Relaxed point defects in Nd2O3 (R-3)

Each is one defect in a periodic cell, named by the atoms that it adds and removes. Nearby atoms may have rearranged, and its site needn't be the most stable one. Unless it was free, the lattice is the bulk crystal's, which may come from another functional.

One O vacancy (Nd24O35, charge +2), loosely relaxed in r2SCAN:
59
Lattice="5.0332 -8.7178 0 -5.0332 -8.7178 0 0 0 -11.8484" pbc="T T T"
O -1.282 -13.289 -11.004
O 2.181 -11.789 -11.002
O -0.768 -9.775 -11
Nd 0.937 -8.129 -10.424
Nd -2.289 -5.308 -10.409
Nd 1.541 -3.753 -10.414
O 3.386 -8.346 -10.252
O 0.764 -1.431 -10.197
Nd 0.087 -11.679 -9.908
O -1.154 -7.197 -9.54
O 1.654 -5.994 -9.498
O -0.614 -4.089 -9.454
Nd -1.171 -15.037 -9.295
Nd 3.557 -10.59 -9.296
Nd -2.381 -9.21 -9.256
O 0.906 -13.802 -8.929
O 1.278 -9.929 -8.768
O -1.97 -11.415 -8.705
Nd -0.033 -5.825 -7.867
O -0.892 -15.522 -7.068
O 3.776 -10.402 -7.041
O -2.945 -8.98 -7.047
Nd 0.953 -13.988 -6.493
Nd -2.493 -11.326 -6.391
Nd 1.504 -9.646 -6.441
O 0.639 -7.45 -6.373
O -1.765 -5.581 -6.36
O 1.058 -4.446 -6.354
Nd 5.022 -8.721 -5.916
O 1.719 -11.91 -5.564
O -1.085 -13.038 -5.526
O -0.667 -10.004 -5.491
Nd -1.53 -7.815 -5.383
Nd 2.466 -6.144 -5.391
Nd -0.987 -3.512 -5.394
O 2.927 -8.488 -4.801
O -3.802 -7.016 -4.809
O 0.825 -1.932 -4.797
Nd 0.009 -11.658 -3.973
O -1.261 -7.506 -3.089
O 2.071 -6.053 -3.088
O -0.858 -3.885 -3.092
Nd 2.512 -8.381 -2.531
Nd -3.519 -6.729 -2.517
Nd 0.978 -2.335 -2.533
O 0.649 -13.263 -2.373
O -1.75 -11.389 -2.419
O 1.085 -10.241 -2.416
Nd -0.013 -5.817 -1.973
O -0.654 -15.809 -1.51
Nd -1.541 -13.606 -1.459
Nd 2.462 -11.955 -1.491
O 3.95 -10.099 -1.546
Nd -0.95 -9.331 -1.463
O -3.294 -8.962 -1.5
O 0.835 -7.747 -0.837
O -2.109 -5.58 -0.824
O 1.215 -4.1 -0.819
Nd 4.96 -8.804 -0.115

One O vacancy (Nd24O35), relaxed in r2SCAN:
59
Lattice="5.0332 -8.7178 0 -5.0332 -8.7178 0 0 0 -11.8484" pbc="T T T"
O -1.242 -13.273 -11.019
O 2.09 -11.848 -10.991
O -0.858 -9.701 -11.008
O 3.279 -8.477 -10.351
Nd 0.946 -8.136 -10.416
Nd -2.476 -5.475 -10.381
Nd 1.516 -3.806 -10.407
O -3.95 -7.321 -10.333
O 0.653 -1.617 -10.282
Nd 0.001 -11.611 -9.864
Nd -0.976 -15.131 -9.477
O 1.732 -6.055 -9.541
O -1.084 -7.2 -9.44
O -0.65 -4.17 -9.426
Nd 3.518 -10.681 -9.321
Nd -2.572 -9.029 -9.329
O 0.813 -13.563 -8.751
O -2.09 -11.377 -8.75
O 1.249 -9.93 -8.729
Nd 0.054 -5.829 -7.912
O 3.799 -10.431 -7.02
O -2.942 -8.979 -7.033
Nd 1.011 -13.895 -6.473
Nd -2.457 -11.312 -6.466
Nd 1.552 -9.598 -6.444
O -1.724 -5.575 -6.379
O 0.64 -7.42 -6.274
O 1.092 -4.423 -6.343
Nd 0.021 -0.05 -5.877
O -1.071 -13.059 -5.522
O 1.75 -11.87 -5.517
O -0.644 -10 -5.513
Nd -1.525 -7.803 -5.403
Nd -0.949 -3.526 -5.406
Nd 2.419 -6.104 -5.32
O 2.975 -8.454 -4.784
O -3.813 -7.009 -4.824
O 0.855 -1.949 -4.8
Nd 0.008 -11.632 -3.966
O -1.259 -7.496 -3.109
O 2.076 -6.05 -3.052
O -0.849 -3.907 -3.107
Nd 2.548 -8.398 -2.485
Nd -3.519 -6.728 -2.516
Nd 0.957 -2.332 -2.507
O 0.662 -13.255 -2.396
O -1.743 -11.397 -2.416
O 1.077 -10.249 -2.397
Nd -0.02 -5.82 -1.951
O -0.652 -15.809 -1.564
O 3.949 -10.114 -1.576
O -3.295 -8.978 -1.589
Nd -0.969 -9.328 -1.458
Nd -1.517 -13.606 -1.449
Nd 2.476 -11.953 -1.442
O 0.82 -7.757 -0.852
O -2.097 -5.578 -0.829
O 1.237 -4.115 -0.843
Nd -5.017 -8.739 -0.023

One O vacancy (Nd24O35, charge +1, atomic moments summing to 0.3 μB), loosely relaxed in r2SCAN:
59
Lattice="5.0332 -8.7178 0 -5.0332 -8.7178 0 0 0 -11.8484" pbc="T T T"
O -1.268 -13.294 -11.001
O 2.129 -11.84 -11.005
O -0.804 -9.736 -11
Nd 0.954 -8.126 -10.416
Nd -2.4 -5.406 -10.406
Nd 1.527 -3.798 -10.411
O 3.336 -8.416 -10.27
O 0.701 -1.548 -10.243
Nd 0.045 -11.649 -9.886
O -1.116 -7.199 -9.49
O 1.706 -6.034 -9.481
O -0.652 -4.157 -9.471
Nd -1.063 -15.074 -9.332
Nd 3.526 -10.656 -9.323
Nd -2.477 -9.126 -9.32
O 0.868 -13.659 -8.825
O 1.26 -9.934 -8.752
O -2.034 -11.385 -8.735
Nd -0.015 -5.823 -7.886
O -0.861 -15.515 -7.071
O 3.784 -10.406 -7.054
O -2.94 -8.967 -7.06
Nd 0.961 -13.957 -6.47
Nd -2.484 -11.312 -6.425
Nd 1.518 -9.641 -6.444
O 0.647 -7.446 -6.353
O -1.749 -5.576 -6.353
O 1.071 -4.434 -6.353
Nd -0.004 -0.005 -5.929
O -1.081 -13.023 -5.52
O 1.734 -11.887 -5.53
O -0.66 -9.999 -5.497
Nd -1.529 -7.808 -5.388
Nd 2.476 -6.138 -5.406
Nd -0.97 -3.504 -5.402
O 2.942 -8.483 -4.8
O -3.798 -7.026 -4.799
O 0.839 -1.926 -4.801
Nd 0.007 -11.644 -3.96
O -1.251 -7.502 -3.095
O 2.081 -6.05 -3.104
O -0.846 -3.881 -3.105
Nd 2.536 -8.386 -2.516
Nd -3.509 -6.73 -2.502
Nd 0.973 -2.322 -2.52
O 0.657 -13.258 -2.377
O -1.744 -11.387 -2.408
O 1.086 -10.238 -2.405
Nd -0.002 -5.809 -1.978
O -0.658 -15.813 -1.542
Nd -1.529 -13.612 -1.451
Nd 2.482 -11.946 -1.472
O 3.961 -10.092 -1.537
Nd -0.956 -9.323 -1.455
O -3.295 -8.968 -1.533
O 0.836 -7.738 -0.844
O -2.084 -5.563 -0.834
O 1.234 -4.111 -0.835
Nd 5.002 -8.756 -0.051

One O vacancy (Nd24O35, charge +2), loosely relaxed in HSE06:
59
Lattice="5.0332 -8.7178 0 -5.0332 -8.7178 0 0 0 -11.8484" pbc="T T T"
O -1.3 -13.271 -11
O 2.171 -11.801 -11.006
O -0.747 -9.766 -10.998
Nd 0.927 -8.116 -10.428
Nd -2.273 -5.283 -10.41
Nd 1.533 -3.764 -10.432
O 3.396 -8.337 -10.251
O 0.771 -1.424 -10.207
Nd 0.087 -11.671 -9.919
O -1.161 -7.196 -9.532
O 1.657 -5.99 -9.484
O -0.615 -4.085 -9.454
Nd -1.184 -15.041 -9.287
Nd 3.557 -10.583 -9.285
Nd -2.386 -9.227 -9.246
O 0.896 -13.808 -8.95
O 1.294 -9.939 -8.771
O -1.964 -11.396 -8.71
Nd -0.029 -5.825 -7.856
O -0.864 -15.508 -7.065
O 3.763 -10.384 -7.044
O -2.948 -9 -7.045
Nd 0.962 -13.974 -6.491
Nd -2.489 -11.328 -6.395
Nd 1.499 -9.646 -6.448
O 0.634 -7.451 -6.378
O -1.765 -5.584 -6.37
O 1.062 -4.451 -6.354
Nd 5.021 -8.727 -5.912
O -1.09 -13.035 -5.516
O 1.722 -11.906 -5.547
O -0.665 -10.004 -5.481
Nd -1.526 -7.818 -5.373
Nd 2.468 -6.145 -5.386
Nd -0.99 -3.519 -5.396
O 2.928 -8.471 -4.8
O -3.79 -7.028 -4.815
O 0.811 -1.945 -4.799
Nd 0.007 -11.657 -3.971
O -1.277 -7.493 -3.085
O 2.067 -6.073 -3.085
O -0.837 -3.88 -3.098
Nd 2.505 -8.382 -2.541
Nd -3.523 -6.73 -2.523
Nd 0.984 -2.333 -2.542
O 0.65 -13.263 -2.376
O -1.752 -11.395 -2.423
O 1.087 -10.247 -2.417
Nd -0.016 -5.815 -1.972
O 3.944 -10.101 -1.553
O -0.648 -15.812 -1.5
Nd 2.467 -11.963 -1.489
Nd -0.954 -9.341 -1.461
O -3.296 -8.961 -1.488
Nd -1.535 -13.61 -1.449
O 0.809 -7.756 -0.835
O -2.102 -5.561 -0.817
O 1.231 -4.114 -0.825
Nd 4.947 -8.821 -0.137

One O vacancy (Nd24O35, charge +1, atomic moments summing to 0.3 μB), loosely relaxed in HSE06:
59
Lattice="5.0332 -8.7178 0 -5.0332 -8.7178 0 0 0 -11.8484" pbc="T T T"
O -1.286 -13.283 -10.996
O 2.135 -11.84 -11.005
O -0.785 -9.732 -10.996
Nd 0.949 -8.12 -10.425
Nd -2.37 -5.373 -10.412
Nd 1.522 -3.8 -10.42
O 3.338 -8.407 -10.281
O 0.709 -1.541 -10.255
Nd 0.05 -11.65 -9.895
O -1.126 -7.196 -9.485
O 1.695 -6.032 -9.471
O -0.645 -4.143 -9.457
Nd -1.09 -15.072 -9.313
Nd 3.539 -10.639 -9.311
Nd -2.464 -9.148 -9.301
O 0.856 -13.67 -8.835
O 1.276 -9.946 -8.753
O -2.023 -11.379 -8.731
Nd -0.02 -5.821 -7.879
O -0.849 -15.504 -7.066
O -2.939 -8.991 -7.057
O 3.771 -10.389 -7.049
Nd 0.964 -13.96 -6.473
Nd -2.483 -11.317 -6.42
Nd 1.514 -9.642 -6.445
O 0.647 -7.447 -6.361
O -1.75 -5.575 -6.357
O 1.073 -4.439 -6.352
Nd 0 0.001 -5.929
O -1.082 -13.022 -5.515
O 1.733 -11.891 -5.526
O -0.658 -10 -5.492
Nd -1.523 -7.808 -5.384
Nd 2.475 -6.139 -5.394
Nd -0.973 -3.51 -5.396
O 2.948 -8.466 -4.801
O -3.78 -7.041 -4.794
O 0.818 -1.931 -4.802
Nd 0.007 -11.643 -3.961
O -1.268 -7.489 -3.095
O 2.077 -6.065 -3.1
O -0.827 -3.878 -3.105
Nd 2.53 -8.384 -2.528
Nd -3.513 -6.729 -2.498
Nd 0.978 -2.323 -2.532
O 0.654 -13.259 -2.386
O -1.744 -11.388 -2.415
O 1.084 -10.239 -2.41
Nd -0.002 -5.812 -1.979
O 3.952 -10.098 -1.552
O -0.66 -15.817 -1.54
Nd 2.473 -11.949 -1.474
O -3.299 -8.975 -1.528
Nd -1.521 -13.613 -1.445
Nd -0.961 -9.327 -1.45
O 0.815 -7.746 -0.845
O -2.073 -5.538 -0.83
O 1.249 -4.126 -0.837
Nd 4.982 -8.778 -0.079

One O vacancy (Nd24O35), relaxed in HSE06:
59
Lattice="5.0332 -8.7178 0 -5.0332 -8.7178 0 0 0 -11.8484" pbc="T T T"
O -1.283 -13.27 -10.998
O 2.107 -11.853 -11.007
O -0.801 -9.716 -11.004
Nd 0.962 -8.119 -10.426
Nd -2.424 -5.425 -10.425
Nd 1.516 -3.81 -10.411
O 3.303 -8.448 -10.31
O 0.68 -1.592 -10.287
Nd 0.023 -11.63 -9.88
O -1.108 -7.197 -9.461
O 1.692 -6.057 -9.496
O -0.655 -4.156 -9.434
Nd -1.024 -15.066 -9.319
Nd 3.533 -10.659 -9.329
Nd -2.489 -9.09 -9.312
O 0.831 -13.595 -8.784
O -2.057 -11.394 -8.733
O 1.269 -9.948 -8.737
Nd -0.009 -5.821 -7.899
O -0.835 -15.496 -7.054
O 3.773 -10.388 -7.051
O -2.928 -8.991 -7.043
Nd 0.968 -13.948 -6.467
Nd -2.474 -11.314 -6.439
Nd 1.518 -9.641 -6.445
O -1.743 -5.573 -6.353
O 0.655 -7.445 -6.347
O 1.083 -4.438 -6.346
Nd -5.025 -8.714 -5.939
O -1.077 -13.016 -5.505
O 1.742 -11.882 -5.508
O -0.65 -9.998 -5.486
Nd -1.521 -7.804 -5.388
Nd 2.483 -6.138 -5.397
Nd -0.961 -3.507 -5.402
O 2.955 -8.468 -4.803
O -3.774 -7.046 -4.788
O 0.822 -1.932 -4.805
Nd 0.006 -11.638 -3.949
O -1.265 -7.486 -3.099
O 2.079 -6.064 -3.11
O -0.822 -3.887 -3.119
Nd 2.542 -8.393 -2.523
Nd -3.511 -6.735 -2.481
Nd 0.968 -2.319 -2.525
O 0.657 -13.26 -2.387
O -1.74 -11.39 -2.406
O 1.077 -10.241 -2.399
Nd 0.005 -5.81 -1.982
O -0.671 -15.827 -1.576
O 3.949 -10.106 -1.577
O -3.308 -8.986 -1.567
Nd 2.483 -11.941 -1.46
Nd -1.512 -13.621 -1.436
Nd -0.973 -9.321 -1.444
O 0.816 -7.743 -0.854
O -2.053 -5.523 -0.84
O 1.257 -4.136 -0.844
Nd 5.007 -8.743 -0.031
